Relaxed structures: RhPt2Si

In RhPt2Si, every Rh atom was replaced by Cu or Ag. Each began in the structure of RhPt2Si, and the atoms and the lattice relaxed within its symmetry.

RhPt2Si (C2/m), relaxed in r2SCAN:
{"group": "C2/m", "cell": {"a": 7.72, "b": 7.631, "c": 5.378, "beta": 133.79}, "sites": [["Pt", "4g", 0, 0.2344, 0], ["Pt", "4i", 0.2057, 0, 0.8655], ["Rh", "4h", 0, 0.318, 0.5], ["Si", "4i", 0.2256, 0, 0.4445]]}

CuPt2Si (C2/m), relaxed in r2SCAN:
{"group": "C2/m", "cell": {"a": 7.235, "b": 7.551, "c": 5.381, "beta": 132.04}, "sites": [["Cu", "4h", 0, 0.3123, 0.5], ["Pt", "4g", 0, 0.2567, 0], ["Pt", "4i", 0.1879, 0, 0.4869], ["Si", "4i", 0.2469, 0.5, 0.0006]]}

AgPt2Si (C2/m), relaxed in r2SCAN:
{"group": "C2/m", "cell": {"a": 7.95, "b": 7.927, "c": 5.435, "beta": 132.92}, "sites": [["Ag", "4h", 0, 0.3213, 0.5], ["Pt", "4g", 0, 0.2288, 0], ["Pt", "4i", 0.2256, 0, 0.8659], ["Si", "4i", 0.1683, 0, 0.3842]]}

AgPt2Si (C2/m), held on the lattice of RhPt2Si, relaxed in PBEsol:
{"group": "C2/m", "cell": {"a": 7.682, "b": 7.543, "c": 5.388, "beta": 134.01}, "sites": [["Ag", "4h", 0, 0.3122, 0.5], ["Pt", "4g", 0, 0.23, 0], ["Pt", "4i", 0.2213, 0, 0.5571], ["Si", "4i", 0.2008, 0, 0.9667]]}

AgPt2Si (C2/m), held on the lattice of RhPt2Si, relaxed in r2SCAN:
{"group": "C2/m", "cell": {"a": 7.72, "b": 7.631, "c": 5.378, "beta": 133.78}, "sites": [["Ag", "4h", 0, 0.3148, 0.5], ["Pt", "4g", 0, 0.2278, 0], ["Pt", "4i", 0.2256, 0, 0.8816], ["Si", "4i", 0.1893, 0, 0.4177]]}
